Relaxed crystal structures

Ba2Cu2Te (R-3m), relaxed in r2SCAN:
{"group": "R-3m", "cell": {"a": 4.631, "c": 25.826}, "sites": [["Te", "3a", 0, 0, 0], ["Ba", "6c", 0, 0, 0.4177], ["Cu", "6c", 0, 0, 0.1672]]}

Ba2Cu2Te (R-3m), relaxed in PBEsol:
{"group": "R-3m", "cell": {"a": 4.541, "c": 25.398}, "sites": [["Te", "3a", 0, 0, 0], ["Ba", "6c", 0, 0, 0.4181], ["Cu", "6c", 0, 0, 0.1666]]}

La2Cu2Te (R-3m), relaxed in r2SCAN:
{"group": "R-3m", "cell": {"a": 4.297, "c": 24.776}, "sites": [["Te", "3a", 0, 0, 0], ["La", "6c", 0, 0, 0.4205], ["Cu", "6c", 0, 0, 0.1672]]}

Ba4Cu3Te3 (P-3m1), relaxed in r2SCAN:
{"group": "P-3m1", "cell": {"a": 4.855, "c": 17.415}, "sites": [["Cu", "3e", 0.5, 0, 0], ["Ba", "2c", 0, 0, 0.138], ["Te", "2d", "1/3", "2/3", 0.2593], ["Ba", "2d", "1/3", "2/3", 0.6202], ["Te", "1b", 0, 0, 0.5]]}

La4Cu2Te3 (C2/m), relaxed in r2SCAN:
{"group": "C2/m", "cell": {"a": 7.699, "b": 4.407, "c": 15.893, "beta": 92.24}, "sites": [["Cu", "4i", 0.3368, 0, 0.0016], ["La", "4i", 0.9645, 0, 0.1168], ["Te", "4i", 0.6438, 0, 0.2514], ["La", "4i", 0.3223, 0, 0.3773], ["Te", "2c", 0, 0, 0.5]]}

Y4Cu2Te3 (P-3m1), relaxed in r2SCAN:
{"group": "P-3m1", "cell": {"a": 4.232, "c": 15.039}, "sites": [["Y", "2c", 0, 0, 0.3858], ["Y", "2d", "1/3", "2/3", 0.1232], ["Cu", "2d", "1/3", "2/3", 0.4992], ["Te", "1a", 0, 0, 0], ["Te", "2d", "1/3", "2/3", 0.7526]]}

Pr4Cu2Te3 (C2/m), relaxed in r2SCAN:
{"group": "C2/m", "cell": {"a": 7.627, "b": 4.342, "c": 15.679, "beta": 91.7}, "sites": [["Cu", "4i", 0.3368, 0, 0.0006], ["Pr", "4i", 0.9709, 0, 0.1173], ["Te", "4i", 0.6476, 0, 0.2512], ["Pr", "4i", 0.3246, 0, 0.3769], ["Te", "2c", 0, 0, 0.5]]}

La2CuTe (R-3m), relaxed in r2SCAN:
{"group": "R-3m", "cell": {"a": 4.347, "c": 23.061}, "sites": [["Te", "3a", 0, 0, 0], ["Cu", "3b", 0, 0, 0.5], ["La", "6c", 0, 0, 0.2429]]}

Ac4Cu2Te3 (C2/m), relaxed in r2SCAN:
{"group": "C2/m", "cell": {"a": 7.823, "b": 4.507, "c": 16.852, "beta": 91}, "sites": [["Cu", "4i", 0.3344, 0, 0.001], ["Ac", "4i", 0.9841, 0, 0.1154], ["Te", "4i", 0.6565, 0, 0.2526], ["Ac", "4i", 0.3286, 0, 0.3773], ["Te", "2c", 0, 0, 0.5]]}

Ca4Cu2Te3 (P-3m1), relaxed in PBEsol:
{"group": "P-3m1", "cell": {"a": 4.381, "c": 14.482}, "sites": [["Cu", "2d", "1/3", "2/3", 0.0028], ["Ca", "2c", 0, 0, 0.1211], ["Te", "2d", "1/3", "2/3", 0.2461], ["Ca", "2d", "1/3", "2/3", 0.6269], ["Te", "1b", 0, 0, 0.5]]}

La4Cu2Te3 (C2/m), relaxed in PBEsol:
{"group": "C2/m", "cell": {"a": 7.584, "b": 4.311, "c": 15.695, "beta": 91.71}, "sites": [["Cu", "4i", 0.3359, 0, 0.0004], ["La", "4i", 0.9693, 0, 0.1194], ["Te", "4i", 0.6464, 0, 0.2504], ["La", "4i", 0.3239, 0, 0.376], ["Te", "2c", 0, 0, 0.5]]}

La4Cu2Te3 (C2/m), relaxed in r2SCAN:
{"group": "C2/m", "cell": {"a": 7.707, "b": 4.45, "c": 31.164, "beta": 90.24}, "sites": [["La", "2a", 0, 0, 0], ["Cu", "4i", 0.3295, 0, 0.0597], ["Cu", "4i", 0.6627, 0, 0.0593], ["La", "4i", 0.9946, 0, 0.1169], ["Te", "4i", 0.662, 0, 0.1854], ["La", "4i", 0.3296, 0, 0.2489], ["Te", "4i", 0.9971, 0, 0.3113], ["La", "4i", 0.6648, 0, 0.3741], ["Te", "4i", 0.3324, 0, 0.4371], ["La", "2c", 0, 0, 0.5]]}

La4Cu2Te3 (Cmc21), relaxed in r2SCAN:
{"group": "Cmc2_1", "cell": {"a": 4.435, "b": 7.646, "c": 31.786}, "sites": [["Cu", "4a", 0, 0.3349, 0], ["Cu", "4a", 0, 0.6647, 0.0011], ["La", "4a", 0, 0.042, 0.0588], ["Te", "4a", 0, 0.3756, 0.1262], ["La", "4a", 0, 0.7098, 0.1891], ["Te", "4a", 0, 0.0435, 0.2504], ["La", "4a", 0, 0.3765, 0.3118], ["Te", "4a", 0, 0.712, 0.3746], ["La", "4a", 0, 0.0486, 0.4418]]}
